Relaxed structures: P6/mmm TaB2(0001) on Pnma LaGaO3(110)

6 cells of TaB2(0001) on 1 of LaGaO3(110), with [1-100] along [001]; the film is strained by +3.2% and +2.9% in the plane and −1.7% along its normal. The learned potential PET-MAD placed the film on the substrate, for up to three pairs of terminations. DFT then relaxed up to 6 Å on each side of the interface, with the rest of the substrate held and the rest of the film rigid, and the same atoms of each slab alone.

The strained slab of P6/mmm TaB2(0001) alone (48 B and 24 Ta atoms), relaxed in r2SCAN+rVV10:
72
Lattice="5.5103 0 0 0 9.5152 0 0 0 25.6" pbc="T T F"
Ta 1.644 1.003 7.279
Ta 4.399 2.588 7.279
Ta 1.644 4.174 7.279
Ta 4.399 5.76 7.279
Ta 1.644 7.346 7.279
Ta 4.399 8.932 7.279
B 3.476 1.003 8.724
B 5.321 1.003 8.724
B 0.721 2.589 8.724
B 2.565 2.589 8.724
B 3.476 4.175 8.724
B 5.321 4.175 8.724
B 0.721 5.761 8.724
B 2.565 5.76 8.724
B 3.476 7.346 8.724
B 5.321 7.346 8.724
B 0.721 8.932 8.724
B 2.565 8.932 8.724
Ta 1.643 1.003 10.374
Ta 4.399 2.589 10.374
Ta 1.643 4.175 10.374
Ta 4.399 5.761 10.374
Ta 1.643 7.346 10.374
Ta 4.399 8.932 10.374
B 3.48 1.003 11.988
B 5.317 1.003 11.988
B 0.725 2.589 11.988
B 2.562 2.589 11.988
B 3.48 4.175 11.988
B 5.317 4.175 11.988
B 0.725 5.76 11.988
B 2.562 5.76 11.988
B 3.48 7.346 11.988
B 5.317 7.346 11.988
B 0.725 8.932 11.988
B 2.562 8.932 11.988
Ta 1.644 1.003 13.615
Ta 4.399 2.589 13.615
Ta 1.644 4.175 13.615
Ta 4.399 5.76 13.615
Ta 1.644 7.346 13.615
Ta 4.399 8.932 13.615
B 3.48 1.002 15.22
B 5.317 1.002 15.22
B 0.725 2.588 15.22
B 2.562 2.588 15.22
B 3.48 4.174 15.22
B 5.317 4.174 15.22
B 0.725 5.76 15.22
B 2.562 5.76 15.22
B 3.48 7.346 15.22
B 5.317 7.346 15.22
B 0.725 8.931 15.22
B 2.562 8.931 15.22
Ta 1.642 0.999 16.823
Ta 4.397 2.584 16.823
Ta 1.642 4.17 16.823
Ta 4.397 5.756 16.823
Ta 1.642 7.342 16.823
Ta 4.397 8.928 16.823
B 3.479 1.001 18.412
B 5.317 0.999 18.409
B 0.724 2.587 18.412
B 2.562 2.585 18.409
B 3.479 4.173 18.412
B 5.317 4.171 18.409
B 0.724 5.759 18.412
B 2.562 5.757 18.409
B 3.479 7.345 18.412
B 5.317 7.343 18.409
B 0.724 8.931 18.412
B 2.562 8.929 18.409

The interface (48 B, 18 Ga, 18 La, 54 O and 24 Ta atoms), relaxed in r2SCAN+rVV10:
162
Lattice="5.5103 0 0 0 9.5152 0 0 0 48" pbc="T T F"
O 2.406 6.041 7.376
La 0.14 6.249 7.508
O 4.608 8.413 7.451
O 4.757 4.139 7.638
Ga 3.097 4.709 8.431
Ga 5.481 9.45 8.628
O 1.237 1.104 9.271
O 4.123 5.893 9.528
La 2.917 7.907 9.456
O 3.028 3.272 9.646
O 0.554 7.936 9.646
O 4.084 0.525 9.728
La 0.02 3.222 9.677
O 1.294 5.295 9.736
Ga 2.732 1.595 10.58
Ga 0.038 6.351 10.773
O 4.102 7.419 11.587
O 1.475 2.617 11.747
O 2.372 0.034 11.797
La 5.49 0.003 11.803
O 5.122 4.748 11.828
La 2.717 4.785 11.837
O 4.228 2.115 11.864
O 1.328 6.92 12.094
Ga 0 3.183 12.929
Ga 2.755 7.941 12.929
O 4.277 8.883 13.765
La 2.784 1.526 13.951
O 1.233 4.294 14.004
O 3.137 6.325 14.009
O 0.382 1.625 14.091
O 3.988 3.656 14.096
La 0.028 6.424 14.149
O 1.522 8.583 14.335
Ga 0 0.01 15.171
Ga 2.755 4.767 15.171
O 3.988 0.952 16.007
La 5.482 3.11 16.193
O 1.522 5.878 16.246
O 2.374 3.209 16.333
O 4.277 5.24 16.338
O 5.129 7.91 16.252
La 2.727 8.009 16.392
O 1.233 0.652 16.578
Ga 2.755 1.594 17.413
Ga 0 6.352 17.413
O 4.277 2.536 18.249
La 2.784 4.695 18.435
O 1.233 7.463 18.488
O 3.137 9.494 18.494
La 0.028 0.078 18.634
O 0.382 4.794 18.575
O 3.988 6.825 18.58
O 1.522 2.236 18.82
Ga 0 3.178 19.655
Ga 2.755 7.936 19.655
O 3.988 4.12 20.491
O 5.129 1.563 20.736
La 5.482 6.279 20.677
O 1.522 9.047 20.731
O 2.374 6.378 20.817
O 4.277 8.409 20.823
La 2.727 1.662 20.876
O 1.233 3.821 21.062
Ga 5.506 0.002 21.86
Ga 2.725 4.766 21.859
O 4.138 5.698 22.901
O 0.401 7.949 22.931
O 1.221 1.088 23.028
O 3.094 3.176 23.001
O 3.969 0.518 23.052
La 0.02 3.226 23.132
La 2.796 7.914 23.093
O 1.371 5.271 23.181
Ga 0.08 6.393 24.013
Ga 2.74 1.676 24.26
La 5.448 0.096 25.036
O 4.364 7.436 25.064
O 4.361 2.212 25.212
O 1.486 2.836 25.208
La 2.808 4.804 25.177
O 1.625 6.866 25.16
O 2.423 0.15 25.371
O 5.176 4.789 25.507
Ga 5.506 3.068 26.564
La 0.169 6.766 26.909
Ga 2.378 0.41 27.238
O 0.484 9.148 27.355
O 1.361 4.766 28.273
O 3.877 6.025 28.303
Ta 0.384 2.997 29.355
Ta 0.373 9.206 29.395
Ta 3.123 1.27 29.531
Ta 3.05 4.53 29.508
Ta 3.157 7.589 29.596
Ta 0.326 6.019 29.701
B 1.254 1.306 30.93
B 4.958 1.297 30.958
B 2.178 2.845 30.99
B 4.042 2.874 30.959
B 4.957 4.403 31.047
B 1.276 7.681 31.025
B 4.957 7.702 31.05
B 4.052 9.235 30.995
B 2.169 9.251 31.009
B 1.281 4.419 31.083
B 2.225 6.047 31.068
B 4.016 6.028 31.115
Ta 3.11 1.287 32.654
Ta 0.36 2.867 32.66
Ta 3.115 4.443 32.654
Ta 0.368 6.051 32.651
Ta 3.112 7.643 32.659
Ta 0.363 9.235 32.661
B 1.278 1.289 34.269
B 4.951 1.289 34.269
B 2.196 2.875 34.269
B 4.033 2.875 34.269
B 1.278 4.461 34.269
B 4.951 4.461 34.269
B 2.196 6.047 34.269
B 4.033 6.047 34.269
B 1.278 7.633 34.269
B 4.951 7.633 34.269
B 2.196 9.218 34.269
B 4.033 9.218 34.269
Ta 3.114 1.289 35.896
Ta 0.359 2.875 35.896
Ta 3.114 4.461 35.896
Ta 0.359 6.047 35.896
Ta 3.114 7.633 35.896
Ta 0.359 9.218 35.896
B 1.277 1.288 37.502
B 4.951 1.288 37.502
B 2.196 2.874 37.502
B 4.033 2.874 37.502
B 1.277 4.46 37.502
B 4.951 4.46 37.502
B 2.196 6.046 37.502
B 4.033 6.046 37.502
B 1.277 7.632 37.502
B 4.951 7.632 37.502
B 2.196 9.218 37.502
B 4.033 9.218 37.502
Ta 3.113 1.285 39.104
Ta 0.358 2.871 39.104
Ta 3.113 4.456 39.104
Ta 0.358 6.042 39.104
Ta 3.113 7.628 39.104
Ta 0.358 9.214 39.104
B 1.278 1.286 40.69
B 4.95 1.288 40.694
B 2.195 2.873 40.694
B 4.033 2.871 40.69
B 1.278 4.457 40.69
B 4.95 4.459 40.694
B 2.195 6.045 40.694
B 4.033 6.043 40.69
B 1.278 7.629 40.69
B 4.95 7.631 40.694
B 2.195 9.217 40.694
B 4.033 9.215 40.69

The interface (48 B, 18 Ga, 18 La, 54 O and 24 Ta atoms), relaxed in r2SCAN+rVV10:
162
Lattice="5.5103 0 0 0 9.5152 0 0 0 48" pbc="T T F"
O 5.397 8.693 7.204
La 0.134 6.468 7.57
O 2.514 6.509 7.778
O 0.97 4.206 7.909
Ga 0.012 0.022 8.744
Ga 2.568 4.84 8.734
O 4.361 5.676 9.446
O 1.175 1.106 9.665
O 3.152 3.285 9.719
La 2.814 7.848 9.742
O 4.014 0.464 9.762
La 0.051 3.336 9.825
O 0.387 7.913 9.771
O 1.58 5.501 10.227
Ga 2.762 1.634 10.706
Ga 0.005 6.353 10.941
O 3.995 7.277 11.728
La 5.508 0.012 11.935
O 1.499 2.657 11.921
O 2.408 0.038 11.976
O 4.237 2.099 12.028
O 5.149 4.754 12.003
La 2.75 4.775 12.139
O 1.208 7.063 12.316
Ga 0 3.183 13.109
Ga 2.755 7.941 13.109
O 4.277 8.883 13.945
La 2.784 1.526 14.131
O 1.233 4.294 14.184
O 3.137 6.325 14.19
O 0.382 1.625 14.271
O 3.988 3.656 14.276
La 0.028 6.424 14.33
O 1.522 8.583 14.516
Ga 0 0.01 15.351
Ga 2.755 4.767 15.351
O 3.988 0.952 16.187
La 5.482 3.11 16.373
O 1.522 5.878 16.427
O 5.129 7.91 16.432
O 2.374 3.209 16.513
O 4.277 5.24 16.518
La 2.727 8.009 16.572
O 1.233 0.652 16.758
Ga 2.755 1.594 17.594
Ga 0 6.352 17.594
O 4.277 2.536 18.429
La 2.784 4.695 18.615
O 1.233 7.463 18.669
O 3.137 9.494 18.674
La 0.028 0.078 18.814
O 0.382 4.794 18.755
O 3.988 6.825 18.761
O 1.522 2.236 19
Ga 0 3.178 19.836
Ga 2.755 7.936 19.836
O 3.988 4.12 20.672
O 5.129 1.563 20.916
La 5.482 6.279 20.857
O 1.522 9.047 20.911
O 2.374 6.378 20.997
O 4.277 8.409 21.003
La 2.727 1.662 21.056
O 1.233 3.821 21.242
Ga 0.006 0.001 22.04
Ga 2.734 4.778 22.036
O 4.185 5.7 22.968
O 0.405 7.963 23.109
O 1.267 1.094 23.156
O 4.044 0.552 23.307
La 0.027 3.23 23.324
O 3.119 3.172 23.258
La 2.807 7.903 23.281
O 1.4 5.296 23.364
Ga 0.041 6.386 24.165
Ga 2.72 1.637 24.398
O 4.263 7.357 25.184
La 0.024 0.011 25.258
O 1.337 2.712 25.413
La 2.728 4.819 25.385
O 1.47 6.958 25.371
O 5.119 4.727 25.523
O 2.398 0.167 25.585
O 4.124 2.064 25.822
Ga 5.508 3.166 26.866
La 0.057 6.58 27.086
Ga 2.899 1.161 27.17
O 1.88 4.843 27.548
O 5.102 9.072 27.57
O 3.415 6.615 28.506
Ta 2.355 4.885 29.392
Ta 5.182 9.467 29.394
Ta 5.111 3.171 29.649
Ta 2.356 1.544 29.69
Ta 2.412 7.891 29.771
Ta 5.061 6.376 29.904
B 4.202 1.6 31.136
B 1.442 3.179 31.101
B 3.269 3.179 31.117
B 1.429 0.039 31.205
B 3.284 0.034 31.18
B 0.512 1.597 31.154
B 0.533 4.726 31.163
B 4.184 4.724 31.19
B 1.473 6.343 31.235
B 0.551 7.969 31.231
B 4.203 7.985 31.232
B 3.256 6.337 31.293
Ta 5.108 0.012 32.83
Ta 2.362 1.61 32.828
Ta 5.12 3.182 32.844
Ta 2.363 4.762 32.838
Ta 5.114 6.351 32.858
Ta 2.363 7.965 32.852
B 1.442 0.013 34.441
B 3.279 0.013 34.441
B 0.523 1.599 34.441
B 4.197 1.599 34.441
B 1.442 3.185 34.441
B 3.279 3.185 34.441
B 0.523 4.771 34.441
B 4.197 4.771 34.441
B 1.442 6.357 34.441
B 3.279 6.357 34.441
B 0.523 7.942 34.441
B 4.197 7.942 34.441
Ta 5.116 0.013 36.067
Ta 2.36 1.599 36.067
Ta 5.116 3.185 36.067
Ta 2.36 4.771 36.067
Ta 5.116 6.357 36.067
Ta 2.36 7.942 36.067
B 1.442 0.013 37.673
B 3.279 0.013 37.673
B 0.523 1.598 37.673
B 4.197 1.598 37.673
B 1.442 3.184 37.673
B 3.279 3.184 37.673
B 0.523 4.77 37.673
B 4.197 4.77 37.673
B 1.442 6.356 37.673
B 3.279 6.356 37.673
B 0.523 7.942 37.673
B 4.197 7.942 37.673
Ta 5.114 0.009 39.276
Ta 2.359 1.595 39.276
Ta 5.114 3.181 39.276
Ta 2.359 4.766 39.276
Ta 5.114 6.352 39.276
Ta 2.359 7.938 39.276
B 1.441 0.012 40.865
B 3.279 0.01 40.861
B 0.524 1.595 40.861
B 4.196 1.598 40.865
B 1.441 3.183 40.865
B 3.279 3.181 40.861
B 0.524 4.767 40.861
B 4.196 4.769 40.865
B 1.441 6.355 40.865
B 3.279 6.353 40.861
B 0.524 7.939 40.861
B 4.196 7.941 40.865
